Relaxed structures: amorphous La64Si36 oxynitride with 30% N

A learned potential made each cell by melting and quenching, and set its density. DFT then relaxed only the atoms.

A cell of the glass (La20N14O33Si12), relaxed in r2SCAN:
79
Lattice="10.6675 0 0 0 10.6675 0 0 0 10.6675" pbc="T T T"
N 4.513 9.918 0.255
O 8.841 0.687 0.433
Si 4.81 5.176 0.449
N 0.685 5.265 0.792
N 5.955 3.931 0.899
N 8.509 5.269 0.914
N 5.886 6.471 0.901
La 4.41 1.702 1.196
O 9.934 3.026 1.264
O 3.426 4.966 1.391
N 2.451 7.558 1.366
O 8.128 9.017 1.378
O 2.053 1.711 1.633
Si 9.941 4.658 1.622
Si 6.936 5.267 1.567
Si 2.034 5.894 1.561
Si 8.372 10.598 1.803
La 5.653 8.631 1.85
La 10.494 8.373 2.178
N 7.025 0.597 2.615
O 9.709 10.529 2.811
Si 2.66 7.678 3.072
La 0.332 2.016 3.157
O 6.878 5.266 3.226
N 10.065 4.736 3.313
N 1.833 6.103 3.342
O 4.65 2.731 3.462
O 4.595 10.399 3.504
O 4.208 7.503 3.571
O 1.778 8.821 3.755
La 7.113 2.846 3.987
Si 6.163 10.604 3.97
La 4.037 4.89 4.061
Si 0.83 4.918 4.25
O 6.717 9.072 4.342
N 1.819 3.567 4.552
O 9.781 8.147 4.635
O 9.188 1.947 4.748
La 8.489 6.317 4.786
La 3.407 1.361 4.859
N 6.248 0.919 5.334
La 8.998 10.406 5.414
O 0.157 5.514 5.675
O 0.911 0.951 5.827
O 5.467 3.971 5.905
La 4.896 8.178 5.856
O 8.031 4.212 6.01
O 3.421 6.437 6.022
La 1.211 7.663 6.045
O 2.619 9.659 6.447
N 6.529 6.507 6.555
La 10.264 3.027 6.734
Si 6.64 4.821 6.7
Si 1.348 10.565 7.014
O 3.707 2.105 7.052
O 0.055 9.547 7.184
La 6.351 1.789 7.44
O 8.53 0.821 7.521
La 3.406 4.584 7.766
O 1.317 4.057 8.218
O 6.625 4.266 8.248
O 4.514 0.081 8.325
O 1.646 7.135 8.417
N 1.761 0.608 8.509
Si 3.333 1.326 8.469
O 8.896 7.401 8.786
O 9.565 3.496 8.939
O 6.469 9.103 9.04
La 6.794 6.71 9.138
La 10.573 5.852 9.189
La 9.071 9.725 9.256
O 4.363 5.584 9.618
Si 5.496 10.297 9.625
N 3.492 2.431 9.719
O 6.38 1.005 9.808
La 2.336 8.855 9.87
La 1.172 2.529 10.239
La 7.972 2.84 10.391
O 0.21 9.007 10.641

A cell of the glass (La21N15O33Si12), relaxed in r2SCAN:
81
Lattice="10.7693 0 0 0 10.7693 0 0 0 10.7693" pbc="T T T"
O 8.467 1.09 0.036
N 3.905 0.167 0.066
O 0.332 1.145 0.287
O 8.097 5.162 0.27
O 10.633 8.735 0.626
La 7.278 3.052 0.682
La 3.052 5.996 0.778
N 2.573 8.686 0.999
La 6.695 6.836 1.117
Si 9.046 8.754 1.212
Si 3.88 9.771 1.35
N 5.4 8.985 1.54
O 2.105 3.972 1.606
O 5.189 4.744 1.551
La 10.168 5.276 1.629
Si 1.066 8.347 1.745
O 6.121 1.313 1.78
La 3.918 2.17 1.872
O 8.939 7.311 2.032
O 9.042 3.186 2.293
N 1.212 6.772 2.323
N 8.545 9.894 2.343
La 10.048 0.909 2.586
N 3.619 10.583 2.876
O 0.71 9.38 2.976
Si 5.226 4.923 3.188
O 6.655 5.641 3.534
La 6.268 10.384 3.495
O 4.006 5.978 3.562
O 2.172 1.897 3.857
N 4.973 3.447 3.911
La 3.011 8.269 3.874
La 2.298 4.233 4.248
Si 3.066 0.583 4.346
La 9.852 8.103 4.315
O 9.74 5.673 4.463
O 9.05 1.452 4.61
La 8.023 3.493 4.55
O 5.063 8.798 5.011
N 4.524 1.036 5.155
N 2.317 10.281 5.402
Si 4.856 2.679 5.471
O 1.329 7.833 5.489
La 6.234 6.945 5.596
O 7.937 8.476 5.671
O 1.086 5.002 6.015
Si 10.217 5.258 5.989
O 3.642 3.565 6.213
Si 1.297 9.3 6.314
O 10.471 9.708 6.288
N 9.368 3.873 6.43
N 6.238 2.89 6.451
La 9.971 1.487 6.826
La 4.285 10.074 7.015
O 10.012 6.5 7.089
N 4.541 6.727 7.356
O 7.815 0.812 7.575
La 2.011 6.581 7.627
Si 6.654 1.937 7.837
La 8.64 8.812 7.813
N 2.012 8.975 7.827
O 7.154 6.649 8.01
La 4.783 4.317 8.275
Si 5.676 7.249 8.534
N 5.341 1.071 8.567
O 5.985 8.873 8.561
O 2.584 1.24 8.772
La 8.974 4.796 8.756
N 10.073 2.589 9.027
O 6.999 3.159 8.953
O 10.057 10.616 8.998
O 2.808 5.129 9.306
Si 4.013 1.323 9.573
Si 9.84 1.197 9.938
La 1.554 10.078 9.863
La 1.404 3.271 10.006
O 5.305 6.566 9.975
O 0.132 5.208 10.188
O 4.08 2.813 10.275
O 8.124 8.57 10.625
La 6.503 10.383 10.587

A cell of the glass (La22N14O34Si11), relaxed in r2SCAN:
81
Lattice="10.7925 0 0 0 10.7925 0 0 0 10.7925" pbc="T T T"
O 5.203 2.874 0.449
O 1.192 4.967 0.396
La 9.367 5.391 0.429
La 3.381 1.009 0.495
Si 6.756 2.426 0.756
La 9.661 1.171 1.212
O 1.583 2.48 1.206
O 7.565 3.811 1.158
La 7.413 8.573 1.191
La 2.375 7.024 1.294
La 5.674 5.318 1.382
O 4.987 7.595 1.755
O 3.419 9.672 1.775
N 7.056 1.381 2.049
O 7.765 6.596 2.137
O 0.586 10.443 2.07
N 0.495 7.621 2.451
Si 4.598 8.919 2.629
O 9.713 4.661 2.791
O 9.124 9.289 2.846
O 4.342 1.28 2.974
Si 0.013 9.166 2.957
N 5.991 9.793 3.036
La 1.029 3.973 3.121
Si 5.899 0.742 3.172
O 2.77 5.475 3.237
O 5.739 4.278 3.463
O 9.689 1.651 3.808
La 7.836 3.451 3.795
La 2.466 0.019 3.978
La 9.194 6.828 3.982
O 3.852 8.449 4.034
N 1.561 2.029 4.622
N 0.37 9.354 4.646
N 6.43 1.262 4.75
La 4.046 3.555 4.883
La 8.462 10.438 4.877
Si 10.714 1.907 5.128
La 2.055 7.034 5.057
O 7.648 5.426 5.577
N 10.745 6.165 5.618
O 7.979 8.331 5.608
La 5.647 8.018 5.711
N 10.248 3.36 5.879
N 10.383 0.696 6.343
Si 5.737 0.994 6.304
Si 0.443 9.948 6.305
N 2.124 4.567 6.362
Si 0.4 4.708 6.4
O 2.087 10.316 6.439
O 5.322 4.569 6.632
N 4.288 1.805 6.718
O 5.634 10.136 6.664
Si 6.79 5.156 6.905
O 3.612 7.487 6.906
O 6.956 1.436 7.382
La 2.031 1.827 7.408
La 9.392 7.02 7.543
N 10.711 8.946 7.562
O 6.638 6.638 7.695
O 10.668 4.89 7.991
La 9.267 2.756 8.133
O 7.493 4.245 8.054
La 3.503 9.402 8.412
La 2.622 5.732 8.548
La 5.377 3.079 8.751
La 6.943 10.539 9.057
Si 5.953 6.756 9.295
O 5.689 8.397 9.311
O 2.013 0.115 9.464
O 2.335 3.197 9.507
O 4.899 0.442 9.589
N 4.777 5.569 9.576
O 2.265 7.821 9.807
O 9.851 7.22 9.859
La 0.229 9.187 9.903
O 7.372 1.953 10.095
N 10.323 2.908 10.316
O 7.14 6.551 10.403
O 8.818 10.195 10.637
Si 1.134 3.379 10.659

A cell of the glass (La20N14O33Si12), relaxed in r2SCAN:
79
Lattice="10.6675 0 0 0 10.6675 0 0 0 10.6675" pbc="T T T"
N 4.319 0.875 0.198
N 3.695 8.682 0.199
La 9.173 2.003 0.277
O 2.642 3.047 0.322
O 7.391 0.246 0.388
O 1.655 6.135 0.473
O 9.103 4.205 1.02
Si 3.928 10.118 1.097
O 8.096 6.879 1.264
O 10.515 8.496 1.289
La 3.667 5.72 1.618
O 5.957 3.986 1.843
La 10.435 6.166 1.906
O 5.397 9.752 1.935
Si 6.816 10.603 1.881
La 4.211 2.269 2.287
N 2.726 10.463 2.27
O 7.945 9.645 2.55
O 6.529 1.265 2.76
N 9.676 1.791 2.753
La 10.369 10.168 2.98
La 7.846 3.351 3.194
O 5.11 6.639 3.29
O 3.521 4.161 3.413
O 2.13 6.58 3.39
La 7.265 7.478 3.401
Si 2.4 0.404 3.867
Si 10.567 2.504 4.043
N 1.481 1.857 4.135
N 10.301 4.3 4.101
La 3.629 8.31 4.118
O 9.772 7.021 4.251
O 3.945 0.716 4.453
N 1.698 9.755 4.75
La 5.277 4.749 4.914
La 1.894 4.831 4.933
N 7.706 5.41 4.94
Si 9.42 5.578 5.059
La 6.343 0.378 5.237
O 6.564 2.77 5.205
O 6.077 8.608 5.189
O 9.228 10.223 5.206
O 9.713 2.177 5.526
O 3.642 6.716 6.014
O 3.486 3.442 6.225
La 0.185 8.581 6.17
Si 9.474 0.729 6.336
N 10.05 5.669 6.683
La 2.89 1.076 6.797
O 5.032 0.178 7.099
O 8.023 1.01 7.084
La 7.88 3.563 7.096
La 6.433 7.475 7.159
N 0.135 0.272 7.279
O 5.501 4.653 7.368
Si 3.106 6.773 7.575
O 8.733 8.016 7.558
Si 4.024 3.973 7.726
O 1.84 7.774 7.756
Si 9.304 6.499 8.028
N 2.871 5.197 8.135
O 7.838 5.741 8.31
O 4.321 7.546 8.406
N 4.07 2.57 8.678
Si 0.422 0.841 8.859
La 6.032 0.929 9.05
O 10.558 2.417 9.09
N 2.073 0.763 9.19
O 7.448 2.873 9.403
La 0.977 4.687 9.447
N 10.152 6.696 9.475
O 6.267 8.685 9.469
Si 4.89 7.916 9.947
Si 3.163 1.844 9.971
O 10.242 10.568 9.962
La 1.377 8.503 10.153
La 8.588 8.595 10.433
La 7.131 4.991 10.617
O 5.251 6.475 10.598

A cell of the glass (La20N14O33Si12), relaxed in r2SCAN:
79
Lattice="10.6675 0 0 0 10.6675 0 0 0 10.6675" pbc="T T T"
La 0.109 4.657 0.235
La 10.366 9.022 0.326
La 2.548 1.59 0.369
Si 6.232 0.12 0.533
O 10.54 2.205 0.785
N 4.622 0.081 1.103
N 7.298 9.425 1.089
O 8.708 4.892 1.359
La 7.17 6.643 1.385
N 7.236 1.33 1.472
O 4.864 7.529 1.735
O 1.675 8.183 1.726
La 3.728 5.41 1.773
O 9.664 0.053 2.016
O 3.439 3.058 2.072
O 9.882 7.388 2.14
Si 10.661 1.39 2.224
N 1.274 5.42 2.248
Si 7.992 10.573 2.184
Si 0.805 7.009 2.543
N 1.541 0.902 2.602
O 5.966 4.545 2.707
La 5.172 1.965 2.872
La 8.165 3.494 2.929
O 10.158 2.388 3.417
La 5.451 8.906 3.54
La 1.765 3.449 3.816
N 7.686 10.231 3.809
O 6.849 7.118 3.899
O 0.882 7.495 4.136
La 1.704 9.857 4.1
O 4.338 0.286 4.314
O 3.59 5.445 4.318
La 9.094 7.26 4.711
O 8.499 5.013 4.763
O 6.585 2.751 5.013
La 5.785 5.26 4.992
O 10.198 10.115 5.225
Si 8.55 10.275 5.254
O 3.518 2.545 5.361
O 3.865 8.46 5.594
Si 3.99 1.034 5.734
O 0.97 4.067 5.911
La 2.177 6.365 6.078
O 8.182 0.934 6.162
O 8.092 8.994 6.199
Si 6.84 1.871 6.361
N 2.697 0.18 6.457
La 9.391 4.04 6.664
O 10.328 6.475 6.695
N 5.392 1.071 6.812
Si 3.364 9.28 6.956
O 1.993 8.481 7.368
O 6.741 5.534 7.486
La 2.026 2.801 7.571
O 7.33 2.785 7.625
N 3.338 4.997 7.684
La 0.356 10.209 7.784
O 10.503 2.169 8.069
N 4.481 9.49 8.266
Si 5 0.445 8.45
Si 10.315 6.569 8.353
La 7.432 9.053 8.496
La 5.133 3.796 8.63
O 9.837 8.096 8.75
N 9.178 5.34 8.829
Si 7.505 5.641 8.94
O 3.917 1.581 8.954
N 1.092 6.215 9.137
Si 2.594 5.397 9.207
O 9.223 10.507 9.304
N 6.393 0.476 9.484
La 8.541 1.916 9.671
O 7.222 7.095 9.667
N 2.376 3.852 9.985
O 6.769 4.574 9.966
O 1.499 10.084 10.004
O 3.645 6.3 10.128
La 3.496 8.642 10.589

A cell of the glass (La22N14O34Si11), relaxed in r2SCAN:
81
Lattice="10.7925 0 0 0 10.7925 0 0 0 10.7925" pbc="T T T"
O 6.728 6.342 0.022
La 10.659 6.499 0.47
La 3.982 6.991 0.542
O 2.893 1.638 0.842
O 3.595 9.291 1.018
La 7.858 1.067 1.133
O 9.662 8.628 1.309
O 3.574 4.901 1.541
La 0.911 9.898 1.453
O 10.313 1.593 1.627
Si 6.966 6.032 1.608
O 1.018 4.444 1.715
O 6.567 4.422 1.809
O 8.599 6.046 1.964
O 1.642 7.555 2.137
N 5.195 2.114 2.191
Si 3.543 1.771 2.372
La 9.571 3.807 2.535
N 6.158 7.265 2.469
Si 2.397 4.526 2.614
O 7.381 10.18 2.766
La 5.034 9.64 2.867
Si 6.265 3.203 3.028
O 2.658 2.962 3.167
O 3.161 0.473 3.28
N 7.801 2.45 3.313
La 8.488 8.098 3.326
Si 2.17 7.174 3.636
O 0.3 10.132 3.641
N 2.294 5.531 3.963
O 3.565 7.973 4.055
N 5.772 4.014 4.417
La 1.022 1.489 4.748
O 10.648 3.597 4.654
La 5.569 6.308 4.705
O 1.087 7.765 4.771
La 7.996 0.313 5
O 7.98 6.261 4.98
Si 0.316 9.235 5.015
O 6.244 9.239 5.302
N 9.534 9.01 5.484
La 8.131 3.882 5.7
O 1.34 10.109 5.983
O 9.877 1.148 6.2
La 1.073 4.879 6.207
La 4.804 3.034 6.302
O 6.856 1.843 6.379
La 3.157 8.473 6.542
O 2.278 2.546 6.575
La 8.912 7.268 6.962
Si 6.16 8.988 6.977
N 5.5 7.413 7.122
O 9.609 4.932 7.205
N 3.293 5.754 7.164
N 6.213 4.753 7.333
O 4.98 10.034 7.51
O 0.751 7.921 7.603
Si 5.017 5.904 7.804
N 7.627 9.351 7.798
La 10.404 10.488 7.92
Si 2.566 2.322 8.234
La 6.817 0.877 8.535
N 4.199 1.95 8.612
O 1.523 1.151 8.817
Si 2.806 5.35 8.843
O 2.96 8.642 8.847
N 2.104 3.799 8.975
Si 1.487 7.938 9.057
La 7.985 4.773 9.355
N 4.437 5.559 9.444
O 9.077 6.948 9.444
N 1.79 6.426 9.743
O 8.966 0.239 9.764
La 3.828 10.586 9.836
O 0.662 8.924 10.055
O 6.982 2.67 10.154
La 7.906 8.738 10.282
O 6.123 10.449 10.546
La 4.76 3.354 10.647
La 0.682 2.689 10.696
O 9.727 4.212 10.782
